Relaxed crystal structures

GePo (R3m), relaxed in r2SCAN+rVV10:
{"group": "R3m", "cell": {"a": 4.274, "c": 11.151}, "sites": [["Ge", "3a", 0, 0, 0], ["Po", "3a", 0, 0, 0.4671]]}

BiP (R3m), relaxed in r2SCAN+rVV10:
{"group": "R3m", "cell": {"a": 4.074, "c": 10.65}, "sites": [["Bi", "3a", 0, 0, 0], ["P", "3a", 0, 0, 0.4646]]}

SbP (R3m), relaxed in r2SCAN+rVV10:
{"group": "R3m", "cell": {"a": 3.932, "c": 10.388}, "sites": [["Sb", "3a", 0, 0, 0], ["P", "3a", 0, 0, 0.4621]]}
